Relaxed structures from a DFT study of the coincidence interface of Cu(111) with C-terminated 3C-SiC(-1-1-1)

They can include metastable forms and reference structures, such as a clean host or a free molecule. Learned potentials proposed many of the starting structures, and made any amorphous part.

A slab (C36Cu51Si36), relaxed in r2SCAN with the first 18 atoms held:
123
Lattice="8.8487 2.1895 0 -6.3205 6.5684 0 0 0 28.7321" pbc="T T F"
C -2.103 2.19 22.105
C 0.847 2.919 22.105
C 3.796 3.649 22.105
C -4.209 4.379 22.105
C -1.26 5.109 22.105
C 1.69 5.839 22.105
C -6.316 6.569 22.105
C -3.367 7.298 22.105
C -0.417 8.028 22.105
Si 1.268 1.216 22.734
Si 4.218 1.946 22.734
Si 7.167 2.676 22.734
Si -0.839 3.406 22.734
Si 2.111 4.136 22.734
Si 5.061 4.866 22.734
Si -2.945 5.595 22.734
Si 0.004 6.325 22.734
Si 2.954 7.055 22.734
Cu 0.002 0.483 6.538
Cu -1.264 2.681 6.54
Cu 1.267 2.68 6.538
Cu 3.802 2.677 6.54
Cu 6.328 2.677 6.543
Cu -2.527 4.868 6.543
Cu 0.001 4.869 6.547
Cu 2.532 4.862 6.543
Cu 5.061 4.866 6.533
Cu 3.795 7.05 6.54
Cu -3.784 7.055 6.538
Cu -1.256 7.057 6.547
Cu 1.267 7.051 6.547
Cu 0.001 1.949 8.565
Cu 2.536 1.948 8.565
Cu 5.075 1.949 8.582
Cu 7.595 1.939 8.584
Cu -3.794 4.134 8.578
Cu -1.269 4.147 8.582
Cu 1.259 4.133 8.584
Cu 3.801 4.131 8.578
Cu 6.326 4.142 8.578
Cu -5.053 6.321 8.565
Cu -2.521 6.334 8.584
Cu 0.004 6.325 8.612
Cu 2.527 6.311 8.582
Cu 1.268 1.216 10.611
Cu 3.816 1.255 10.631
Cu -2.554 3.424 10.638
Cu -0.039 3.404 10.631
Cu 2.519 3.405 10.626
Cu 5.091 3.423 10.638
Cu 7.596 3.395 10.626
Cu -3.782 5.607 10.626
Cu 3.796 5.561 10.638
Cu 2.556 7.749 10.631
Cu -1.279 5.617 10.671
Cu 1.259 5.568 10.671
Cu 0.033 7.79 10.671
Cu 0.039 0.398 12.642
Cu -1.402 2.601 12.647
Cu 1.175 2.691 12.642
Cu 3.803 2.836 12.647
Cu 3.932 6.97 12.647
Cu -3.729 7.129 12.642
Cu 6.325 2.656 12.739
Cu -0.09 4.845 12.726
Cu -2.506 4.876 12.739
Cu 2.514 4.876 12.739
Cu 1.333 6.984 12.726
Cu -1.231 7.147 12.726
C 5.894 1.465 14.535
C 3.768 3.657 14.509
C -4.188 4.399 14.509
C 6.753 4.351 14.509
C -1.26 5.099 14.535
C 1.699 5.844 14.535
C 2.958 0.734 14.596
C 0.841 2.921 14.596
C -6.315 6.563 14.596
Si 5.061 4.866 15.028
Si 1.268 1.216 15.143
Si 4.204 1.965 15.133
Si -0.848 3.385 15.133
Si 0.004 6.325 15.123
Si 2.977 7.057 15.133
Si 7.176 2.673 15.15
Si 2.104 4.13 15.15
Si -2.947 5.604 15.15
C 5.061 4.866 17.008
C 0.004 6.325 17.046
C 1.268 1.216 17.073
C 4.217 1.953 17.058
C 7.163 2.673 17.065
C -0.844 3.402 17.058
C 2.11 4.141 17.065
C -2.94 5.593 17.065
C 2.96 7.052 17.058
Si -0.418 1.701 17.67
Si 2.531 2.435 17.67
Si 5.478 3.173 17.655
Si -2.531 3.884 17.655
Si 0.421 4.62 17.662
Si 3.386 5.351 17.655
Si -4.628 6.082 17.67
Si -1.681 6.817 17.662
Si 1.272 7.539 17.662
C -0.419 1.702 19.585
C 2.532 2.435 19.585
C 5.481 3.166 19.576
C -2.527 3.89 19.576
C 0.423 4.623 19.579
C 3.379 5.351 19.576
C -4.629 6.081 19.585
C -1.68 6.814 19.579
C 1.269 7.54 19.579
Si 2.955 0.731 20.191
Si 5.904 1.462 20.188
Si -2.104 2.19 20.19
Si 0.846 2.92 20.191
Si 3.798 3.65 20.19
Si -4.209 4.377 20.19
Si -1.263 5.108 20.188
Si 1.692 5.837 20.188
Si -6.316 6.567 20.191

A slab (C36Cu51Si36), relaxed in r2SCAN with the first 18 atoms held:
123
Lattice="8.8487 2.1895 0 -6.3205 6.5684 0 0 0 28.7321" pbc="T T F"
C 2.945 0.731 22.105
C 5.894 1.461 22.105
C 8.844 2.191 22.105
C 0.838 2.921 22.105
C 3.787 3.651 22.105
C 6.737 4.38 22.105
C -1.269 5.11 22.105
C 1.681 5.84 22.105
C 4.63 6.57 22.105
Si -0.426 1.704 22.734
Si 2.523 2.434 22.734
Si 5.473 3.164 22.734
Si -2.533 3.894 22.734
Si 0.417 4.624 22.734
Si 3.366 5.353 22.734
Si -4.64 6.083 22.734
Si -1.69 6.813 22.734
Si 1.259 7.543 22.734
Cu -0.85 0.97 6.54
Cu 1.68 0.976 6.537
Cu -2.11 3.16 6.544
Cu 0.418 3.161 6.54
Cu 2.947 3.167 6.544
Cu 5.473 3.164 6.533
Cu -3.374 5.353 6.537
Cu -0.851 5.353 6.54
Cu 1.682 5.357 6.54
Cu 4.213 5.354 6.54
Cu -2.114 7.547 6.54
Cu 0.412 7.544 6.544
Cu 2.944 7.542 6.537
Cu 0.415 0.238 8.577
Cu -0.839 2.426 8.576
Cu 1.68 2.436 8.578
Cu 4.207 2.442 8.584
Cu 6.731 2.429 8.584
Cu -2.109 4.623 8.578
Cu 0.417 4.624 8.573
Cu 2.947 4.635 8.576
Cu 5.481 4.621 8.584
Cu -3.381 6.818 8.577
Cu -0.859 6.81 8.576
Cu 1.679 6.811 8.578
Cu 4.216 6.816 8.577
Cu 0.422 1.685 10.643
Cu 2.943 1.726 10.641
Cu 5.437 1.717 10.636
Cu -3.356 3.884 10.641
Cu -0.838 3.872 10.63
Cu 1.694 3.913 10.63
Cu 4.238 3.919 10.636
Cu 6.744 3.856 10.636
Cu -4.64 6.083 10.639
Cu -2.131 6.088 10.643
Cu 0.393 6.085 10.63
Cu 2.959 6.098 10.643
Cu 1.663 8.26 10.641
Cu -2.1 3.009 12.648
Cu 0.511 3.145 12.647
Cu 3.073 3.251 12.648
Cu -0.911 5.281 12.647
Cu 1.65 5.445 12.647
Cu 0.277 7.61 12.648
Cu -0.845 0.954 12.736
Cu 1.766 0.99 12.719
Cu -3.405 5.271 12.719
Cu 4.225 5.366 12.736
Cu -2.131 7.551 12.736
Cu 2.888 7.61 12.719
C 2.943 0.743 14.532
C -2.084 2.183 14.51
C 3.78 3.679 14.51
C -4.208 4.376 14.532
C -0.447 8.009 14.51
C 2.514 8.752 14.532
C 0.842 2.92 14.599
C -1.272 5.107 14.599
C 1.679 5.844 14.599
Si 5.473 3.164 15.03
Si -0.419 1.708 15.149
Si 2.533 2.455 15.134
Si -2.52 3.876 15.134
Si 0.417 4.624 15.147
Si 3.36 5.357 15.149
Si -4.64 6.083 15.121
Si -1.69 6.805 15.149
Si 1.237 7.541 15.134
C 5.473 3.164 17.009
C -4.64 6.083 17.045
C -0.425 1.698 17.064
C 2.529 2.439 17.058
C -2.532 3.887 17.058
C 0.417 4.624 17.075
C 3.371 5.357 17.064
C -1.696 6.816 17.064
C 1.252 7.546 17.058
Si 1.264 1.219 17.662
Si 4.215 1.956 17.655
Si 7.148 2.679 17.655
Si -0.846 3.404 17.67
Si 2.104 4.14 17.67
Si 5.056 4.857 17.655
Si -2.955 5.592 17.662
Si -0.008 6.327 17.67
Si 2.941 7.059 17.662
C 1.262 1.218 19.579
C 4.211 1.95 19.576
C 7.155 2.678 19.576
C -0.848 3.405 19.585
C 2.104 4.138 19.585
C 5.053 4.863 19.576
C -2.956 5.595 19.579
C -0.007 6.328 19.585
C 2.944 7.059 19.579
Si 2.947 0.732 20.188
Si 5.894 1.463 20.19
Si 8.842 2.193 20.188
Si 0.839 2.92 20.191
Si 3.789 3.65 20.19
Si 6.736 4.379 20.19
Si -1.27 5.109 20.191
Si 1.68 5.841 20.191
Si 4.629 6.567 20.188

A slab (C36Cu52Si36), relaxed in r2SCAN with the first 18 atoms held:
124
Lattice="8.8487 2.1895 0 -6.3205 6.5684 0 0 0 28.7321" pbc="T T F"
C -2.06 2.195 22.105
C 0.889 2.925 22.105
C 3.839 3.655 22.105
C -4.167 4.384 22.105
C -1.218 5.114 22.105
C 1.732 5.844 22.105
C -6.274 6.574 22.105
C -3.324 7.304 22.105
C -0.375 8.033 22.105
Si -0.375 1.708 22.734
Si 2.575 2.438 22.734
Si 5.524 3.168 22.734
Si -2.482 3.898 22.734
Si 0.468 4.628 22.734
Si 3.417 5.357 22.734
Si -4.589 6.087 22.734
Si -1.639 6.817 22.734
Si 1.311 7.547 22.734
Cu 0.019 0.533 6.499
Cu -1.249 2.727 6.503
Cu 1.28 2.726 6.499
Cu 3.813 2.729 6.503
Cu 6.343 2.726 6.5
Cu -2.512 4.918 6.5
Cu 0.012 4.917 6.496
Cu 2.545 4.912 6.499
Cu 5.075 4.915 6.505
Cu -3.772 7.107 6.499
Cu -1.243 7.109 6.495
Cu 1.284 7.1 6.495
Cu 3.811 7.101 6.502
Cu 0.017 1.995 8.535
Cu 2.546 1.998 8.534
Cu 5.084 2.005 8.542
Cu 7.612 1.989 8.536
Cu -3.777 4.186 8.546
Cu -1.258 4.19 8.542
Cu 1.272 4.18 8.535
Cu 3.811 4.183 8.546
Cu 6.342 4.187 8.547
Cu -5.036 6.373 8.535
Cu -2.509 6.386 8.536
Cu 0.017 6.375 8.538
Cu 2.548 6.363 8.541
Cu 1.284 1.264 10.598
Cu 3.825 1.302 10.594
Cu 7.62 3.438 10.599
Cu -2.527 3.466 10.616
Cu -0.018 3.451 10.594
Cu 2.524 3.452 10.597
Cu 5.096 3.467 10.617
Cu 1.264 5.622 10.596
Cu 3.809 5.623 10.615
Cu -3.767 5.663 10.599
Cu -1.262 5.67 10.599
Cu 0.046 7.836 10.598
Cu 2.568 7.802 10.595
Cu 0.067 0.428 12.623
Cu 1.178 2.735 12.62
Cu 3.779 2.837 12.647
Cu -3.698 7.185 12.622
Cu -1.318 2.638 12.651
Cu 6.369 2.666 12.695
Cu -0.076 4.914 12.656
Cu 2.467 4.928 12.683
Cu -2.469 4.963 12.695
Cu 1.318 7.03 12.661
Cu 3.915 7.079 12.655
Cu -1.199 7.186 12.656
Cu 5.069 4.919 12.751
C -2.064 2.189 14.533
C 3.838 3.662 14.538
C -4.161 4.382 14.526
C -1.22 5.119 14.512
C 1.726 5.844 14.511
C -0.371 8.034 14.509
C 0.885 2.926 14.586
C -6.271 6.568 14.581
C -3.321 7.308 14.583
Si -0.373 1.704 15.133
Si 2.571 2.441 15.133
Si 5.52 3.165 15.129
Si -2.476 3.895 15.125
Si 0.466 4.627 15.134
Si 3.414 5.364 15.125
Si -4.584 6.089 15.132
Si -1.639 6.82 15.136
Si 1.312 7.548 15.138
C 5.526 3.166 17.048
C -2.481 3.9 17.046
C 3.415 5.359 17.046
C -0.378 1.708 17.06
C 2.577 2.442 17.06
C 0.464 4.633 17.054
C -4.586 6.084 17.058
C -1.633 6.819 17.055
C 1.308 7.542 17.055
Si 1.311 1.222 17.663
Si 4.26 1.953 17.665
Si 7.21 2.68 17.665
Si -0.797 3.411 17.664
Si 2.151 4.142 17.663
Si 5.102 4.871 17.657
Si -2.901 5.602 17.663
Si 0.046 6.331 17.672
Si 2.997 7.061 17.665
C 1.311 1.222 19.579
C 4.261 1.952 19.579
C 7.209 2.68 19.579
C -0.797 3.412 19.579
C 2.152 4.143 19.578
C 5.103 4.871 19.574
C -2.901 5.601 19.578
C 0.046 6.331 19.583
C 2.996 7.06 19.579
Si -2.061 2.195 20.19
Si 0.889 2.925 20.191
Si 3.838 3.655 20.19
Si -4.167 4.385 20.19
Si -1.217 5.114 20.193
Si 1.732 5.844 20.193
Si -6.274 6.574 20.191
Si -3.324 7.304 20.191
Si -0.375 8.034 20.193

A slab (C36Cu52Si36), relaxed in r2SCAN with the first 18 atoms held:
124
Lattice="8.8487 2.1895 0 -6.3205 6.5684 0 0 0 28.7321" pbc="T T F"
C 0.001 0.001 22.105
C 2.951 0.731 22.105
C 5.901 1.461 22.105
C -2.105 2.191 22.105
C 0.844 2.92 22.105
C 3.794 3.65 22.105
C -4.212 4.38 22.105
C -1.263 5.11 22.105
C 1.687 5.84 22.105
Si -0.42 1.704 22.734
Si 2.53 2.434 22.734
Si 5.479 3.164 22.734
Si -2.527 3.894 22.734
Si 0.423 4.623 22.734
Si 3.372 5.353 22.734
Si -4.634 6.083 22.734
Si -1.684 6.813 22.734
Si 1.265 7.543 22.734
Cu 1.634 1.949 6.5
Cu -0.898 1.953 6.496
Cu 4.165 1.952 6.505
Cu 6.689 1.953 6.503
Cu -2.153 4.146 6.495
Cu 0.373 4.136 6.495
Cu 2.901 4.138 6.503
Cu 5.426 4.145 6.5
Cu -5.951 6.332 6.498
Cu -3.417 6.334 6.502
Cu -0.888 6.331 6.5
Cu 1.638 6.328 6.499
Cu 4.167 6.333 6.499
Cu 0.362 1.217 8.535
Cu 2.901 1.22 8.546
Cu -0.893 3.411 8.539
Cu 1.637 3.399 8.541
Cu 4.162 3.413 8.546
Cu 6.68 3.416 8.542
Cu -4.684 5.604 8.534
Cu -2.146 5.61 8.541
Cu 0.382 5.594 8.536
Cu 2.902 5.6 8.535
Cu 5.429 5.612 8.536
Cu -0.888 7.792 8.546
Cu 1.636 7.79 8.534
Cu 1.616 0.491 10.597
Cu -2.174 2.705 10.599
Cu 0.355 2.657 10.597
Cu 2.899 2.661 10.615
Cu 5.41 2.693 10.617
Cu 7.92 2.677 10.594
Cu 1.658 4.84 10.595
Cu -3.404 4.907 10.594
Cu -0.864 4.87 10.597
Cu 4.171 4.892 10.599
Cu 0.389 7.043 10.598
Cu -2.134 7.072 10.616
Cu 2.903 7.062 10.598
Cu 6.617 1.864 12.647
Cu 1.688 6.23 12.622
Cu -6.05 6.35 12.62
Cu -3.449 6.44 12.65
Cu 4.241 6.419 12.623
Cu -0.991 1.95 12.655
Cu 1.562 1.968 12.686
Cu 0.411 4.066 12.66
Cu 3.006 4.121 12.655
Cu -2.11 4.216 12.658
Cu 5.463 4.189 12.699
Cu -0.859 6.263 12.688
Cu 4.158 1.95 12.752
C 2.952 0.738 14.533
C -2.109 2.194 14.512
C 0.839 2.919 14.512
C 3.8 3.649 14.527
C -1.259 5.107 14.509
C -0.424 8.023 14.538
C -0.003 0.002 14.586
C -4.208 4.385 14.58
C 1.689 5.834 14.583
Si -0.423 1.703 15.134
Si 2.528 2.44 15.124
Si 5.484 3.16 15.127
Si -2.527 3.895 15.137
Si 0.424 4.623 15.137
Si 3.376 5.356 15.132
Si -4.637 6.086 15.132
Si -1.688 6.808 15.128
Si 1.266 7.538 15.133
C 2.527 2.435 17.045
C 5.48 3.166 17.047
C -1.683 6.81 17.048
C -0.425 1.709 17.054
C -2.521 3.895 17.055
C 0.42 4.618 17.055
C 3.375 5.35 17.058
C -4.631 6.087 17.059
C 1.262 7.542 17.06
Si 1.263 1.219 17.663
Si 4.215 1.947 17.657
Si 7.164 2.677 17.665
Si -0.841 3.407 17.672
Si 2.109 4.137 17.664
Si 5.059 4.868 17.664
Si -2.948 5.597 17.666
Si 0.002 6.324 17.665
Si 2.951 7.056 17.663
C 1.265 1.219 19.578
C 4.215 1.947 19.573
C 7.164 2.678 19.579
C -0.841 3.407 19.583
C 2.108 4.136 19.579
C 5.059 4.867 19.579
C -2.947 5.597 19.58
C 0.001 6.325 19.579
C 2.951 7.056 19.579
Si 0.001 0.001 20.191
Si 2.95 0.731 20.19
Si 5.9 1.46 20.19
Si -2.105 2.19 20.193
Si 0.844 2.921 20.193
Si 3.794 3.65 20.19
Si -4.212 4.38 20.191
Si -1.263 5.11 20.193
Si 1.687 5.84 20.191

A periodic cell (C36Cu90Si36), relaxed in r2SCAN with the first 31 atoms held:
162
Lattice="8.8487 2.1895 0 -6.3205 6.5684 0 0 0 24.6943" pbc="T T T"
Cu 0.001 0.001 1.033
Cu -1.202 2.199 1.21
Cu 1.297 2.203 1.168
Cu 3.759 2.185 1.203
Cu 6.296 2.212 1.168
Cu 2.542 4.413 1.203
Cu 5.08 4.353 1.203
Cu -3.814 6.512 1.21
Cu 3.789 6.536 1.168
Cu 1.228 6.618 1.21
Cu -2.509 4.327 1.301
Cu 0.038 4.422 1.301
Cu -1.317 6.581 1.301
C 0.001 0.001 23.033
C 5.888 1.471 23.035
C -2.095 2.19 23.034
C 0.859 2.926 23.035
C 3.794 3.65 23.033
C -1.263 5.11 23.039
C 1.683 5.849 23.034
C 4.634 6.554 23.035
C -3.376 7.291 23.034
Si -0.4 1.711 23.682
Si 2.542 2.426 23.704
Si 5.48 3.178 23.704
Si -2.523 3.886 23.697
Si 0.427 4.63 23.697
Si 3.36 5.346 23.704
Si -4.638 6.063 23.682
Si -1.692 6.813 23.697
Si 1.25 7.556 23.682
Cu 0.037 1.463 3.258
Cu 2.559 1.457 3.298
Cu 5.078 1.491 3.318
Cu 1.302 3.647 3.319
Cu -1.23 3.657 3.329
Cu 3.812 3.659 3.318
Cu 6.346 3.675 3.299
Cu -5.051 5.837 3.262
Cu -2.518 5.837 3.329
Cu 2.532 5.846 3.297
Cu 5.057 5.839 3.32
Cu 0.015 5.861 3.328
Cu 1.282 8.057 3.256
Cu 1.302 0.742 5.346
Cu 7.628 2.942 5.345
Cu 2.557 7.318 5.345
Cu -2.495 2.942 5.377
Cu 0.045 2.926 5.37
Cu 2.573 2.926 5.377
Cu 5.098 2.95 5.376
Cu -3.768 5.124 5.369
Cu -1.227 5.127 5.384
Cu 1.299 5.12 5.376
Cu 3.814 5.125 5.379
Cu -2.485 7.316 5.377
Cu 0.042 7.328 5.365
Cu 0.054 0.026 7.418
Cu -1.214 2.215 7.433
Cu 1.322 2.207 7.436
Cu 3.855 2.216 7.44
Cu 6.378 2.223 7.429
Cu -2.481 4.41 7.44
Cu 0.051 4.396 7.438
Cu 2.575 4.395 7.445
Cu 5.103 4.413 7.44
Cu -3.738 6.595 7.429
Cu -1.201 6.596 7.438
Cu 1.318 6.592 7.432
Cu 3.835 6.595 7.432
Cu 0.063 1.486 9.485
Cu 2.611 1.494 9.503
Cu 5.141 1.498 9.504
Cu -1.21 3.685 9.507
Cu 1.326 3.669 9.511
Cu 3.862 3.681 9.507
Cu 6.379 3.69 9.502
Cu -4.983 5.878 9.49
Cu -2.451 5.887 9.501
Cu 0.078 5.86 9.509
Cu 2.598 5.862 9.5
Cu 5.115 5.881 9.508
Cu 1.339 8.061 9.486
Cu 2.633 7.335 11.548
Cu 1.347 0.79 11.558
Cu -2.471 2.978 11.586
Cu 0.04 2.957 11.553
Cu 2.605 2.956 11.583
Cu 5.138 2.964 11.582
Cu 7.653 2.955 11.555
Cu -1.159 5.15 11.576
Cu 1.351 5.105 11.584
Cu 3.872 5.144 11.584
Cu -3.687 5.185 11.562
Cu 0.113 7.311 11.561
Cu -2.401 7.357 11.588
Cu 0.088 0.042 13.562
Cu 6.388 2.111 13.606
Cu -1.244 2.206 13.617
Cu 1.217 2.376 13.58
Cu -2.327 4.483 13.637
Cu 1.446 6.521 13.57
Cu -3.673 6.726 13.594
Cu 4.014 6.653 13.592
Cu 3.842 2.274 13.697
Cu 2.647 4.443 13.701
Cu 5.183 4.417 13.709
Cu -1.072 6.524 13.689
C 3.778 3.635 15.448
C -1.308 5.126 15.412
C 1.685 5.807 15.445
C 2.938 0.738 15.503
C 0.816 2.893 15.469
C 6.71 4.379 15.476
C 4.622 6.565 15.508
C -0.433 7.998 15.482
C 2.507 8.743 15.535
Si 0.385 4.607 15.979
Si -0.439 1.69 16.079
Si 2.493 2.427 16.082
Si 5.465 3.141 16.075
Si -2.542 3.899 16.086
Si 3.36 5.345 16.082
Si -4.652 6.081 16.082
Si -1.715 6.802 16.104
Si 1.259 7.511 16.074
C 0.401 4.616 17.94
C -0.441 1.698 17.991
C 2.516 2.431 17.989
C 5.465 3.153 17.981
C -2.537 3.891 17.99
C 3.362 5.341 17.985
C -4.642 6.078 17.996
C -1.697 6.806 18
C 1.253 7.524 17.987
Si 1.25 1.213 18.609
Si 4.199 1.942 18.613
Si 7.154 2.663 18.605
Si -0.848 3.406 18.602
Si 2.083 4.135 18.595
Si 5.049 4.859 18.607
Si -2.961 5.59 18.62
Si -0.009 6.309 18.603
Si 2.941 7.048 18.608
C 1.257 1.215 20.509
C 4.204 1.943 20.511
C 7.156 2.67 20.506
C -0.843 3.406 20.506
C 2.098 4.139 20.502
C 5.054 4.859 20.507
C -2.956 5.588 20.516
C -0.008 6.321 20.507
C 2.945 7.051 20.508
Si 5.891 1.459 21.133
Si -2.104 2.187 21.131
Si 0.842 2.919 21.133
Si 3.785 3.648 21.132
Si -1.268 5.106 21.141
Si 1.676 5.84 21.133
Si 4.628 6.56 21.135
Si -3.379 7.291 21.135
Si 2.523 8.755 21.126

A periodic cell (C36Cu90Si36), relaxed in r2SCAN with the first 31 atoms held:
162
Lattice="8.8487 2.1895 0 -6.3205 6.5684 0 0 0 24.6943" pbc="T T T"
Cu 0.001 0.001 1.033
Cu -1.202 2.199 1.21
Cu 1.297 2.203 1.168
Cu 3.759 2.185 1.203
Cu 6.296 2.212 1.168
Cu 2.542 4.413 1.203
Cu 5.08 4.353 1.203
Cu -3.814 6.512 1.21
Cu 3.789 6.536 1.168
Cu 1.228 6.618 1.21
Cu -2.509 4.327 1.301
Cu 0.038 4.422 1.301
Cu -1.317 6.581 1.301
C 0.001 0.001 23.033
C 5.888 1.471 23.035
C -2.095 2.19 23.034
C 0.859 2.926 23.035
C 3.794 3.65 23.033
C -1.263 5.11 23.039
C 1.683 5.849 23.034
C 4.634 6.554 23.035
C -3.376 7.291 23.034
Si -0.4 1.711 23.682
Si 2.542 2.426 23.704
Si 5.48 3.178 23.704
Si -2.523 3.886 23.697
Si 0.427 4.63 23.697
Si 3.36 5.346 23.704
Si -4.638 6.063 23.682
Si -1.692 6.813 23.697
Si 1.25 7.556 23.682
Cu 0.031 1.441 3.256
Cu 2.553 1.436 3.298
Cu 5.072 1.471 3.319
Cu -1.237 3.635 3.328
Cu 1.295 3.626 3.317
Cu 3.806 3.638 3.318
Cu 6.339 3.654 3.297
Cu -5.057 5.815 3.259
Cu -2.523 5.817 3.329
Cu 0.009 5.842 3.328
Cu 2.526 5.825 3.298
Cu 5.051 5.818 3.319
Cu 1.275 8.037 3.258
Cu 1.292 0.701 5.344
Cu 7.615 2.903 5.343
Cu 2.546 7.279 5.344
Cu -2.509 2.902 5.375
Cu 0.034 2.887 5.365
Cu 2.561 2.887 5.377
Cu 5.087 2.911 5.378
Cu -3.78 5.085 5.369
Cu -1.239 5.088 5.381
Cu 1.287 5.08 5.376
Cu 3.802 5.085 5.377
Cu -2.497 7.279 5.376
Cu 0.029 7.29 5.367
Cu 1.305 2.147 7.431
Cu -1.231 2.158 7.427
Cu 3.84 2.16 7.442
Cu 6.363 2.167 7.43
Cu -2.497 4.35 7.437
Cu 0.034 4.337 7.435
Cu 2.559 4.336 7.443
Cu 5.085 4.356 7.445
Cu -6.283 6.535 7.416
Cu -3.752 6.539 7.43
Cu -1.218 6.538 7.437
Cu 1.302 6.534 7.427
Cu 3.818 6.536 7.43
Cu 0.039 1.413 9.484
Cu 2.588 1.419 9.5
Cu 5.123 1.423 9.499
Cu -1.229 3.606 9.513
Cu 1.305 3.589 9.503
Cu 3.836 3.606 9.518
Cu 6.359 3.62 9.497
Cu -5.008 5.802 9.483
Cu -2.469 5.801 9.497
Cu 0.059 5.782 9.504
Cu 2.573 5.785 9.498
Cu 5.091 5.811 9.511
Cu 1.318 7.983 9.482
Cu 1.324 0.691 11.548
Cu 7.622 2.861 11.547
Cu 2.601 7.241 11.543
Cu 0.026 2.848 11.563
Cu 2.597 2.839 11.589
Cu -2.517 2.889 11.587
Cu 5.111 2.873 11.576
Cu 1.338 5.006 11.577
Cu -3.723 5.11 11.564
Cu -1.196 5.058 11.584
Cu 3.843 5.052 11.591
Cu 0.087 7.224 11.559
Cu -2.421 7.268 11.553
Cu 6.335 2.036 13.586
Cu -1.342 2.107 13.594
Cu 1.235 2.167 13.61
Cu 1.432 6.41 13.592
Cu -6.268 6.516 13.56
Cu 3.958 6.57 13.599
Cu -3.639 6.744 13.579
Cu 2.661 4.239 13.681
Cu 0.036 4.271 13.663
Cu 5.079 4.262 13.715
Cu -2.46 4.424 13.656
Cu -1.123 6.485 13.663
C 3.784 3.702 15.42
C -1.271 5.112 15.438
C 2.926 0.737 15.479
C 8.834 2.197 15.536
C 0.819 2.942 15.461
C -4.209 4.403 15.501
C 6.715 4.387 15.479
C 1.684 5.844 15.512
C -0.434 8.013 15.465
Si 2.536 2.453 16.011
Si 5.45 3.154 16.044
Si -0.437 1.711 16.076
Si -2.537 3.898 16.098
Si 0.417 4.64 16.098
Si 3.375 5.375 16.093
Si -4.644 6.101 16.089
Si -1.715 6.825 16.07
Si 1.25 7.55 16.085
C -0.434 1.718 17.987
C 2.523 2.449 17.953
C 5.463 3.167 17.968
C -2.531 3.902 17.995
C 0.409 4.63 17.994
C 3.367 5.366 17.997
C -4.642 6.09 18
C -1.694 6.814 17.982
C 1.253 7.546 17.997
Si 1.26 1.231 18.596
Si 4.2 1.953 18.595
Si 7.152 2.684 18.601
Si -0.849 3.413 18.621
Si 2.104 4.144 18.603
Si 5.051 4.869 18.608
Si -2.959 5.603 18.617
Si -0.01 6.335 18.615
Si 2.942 7.067 18.616
C 1.262 1.226 20.502
C 4.204 1.95 20.502
C 7.157 2.683 20.505
C -0.842 3.412 20.516
C 2.104 4.144 20.506
C 5.057 4.866 20.508
C -2.954 5.596 20.514
C -0.009 6.333 20.513
C 2.945 7.061 20.514
Si -0.003 0.007 21.124
Si 2.943 0.73 21.132
Si 5.891 1.469 21.132
Si -2.104 2.194 21.136
Si 0.846 2.925 21.135
Si 3.789 3.653 21.132
Si -1.268 5.114 21.144
Si 1.678 5.848 21.135
Si 4.63 6.567 21.135
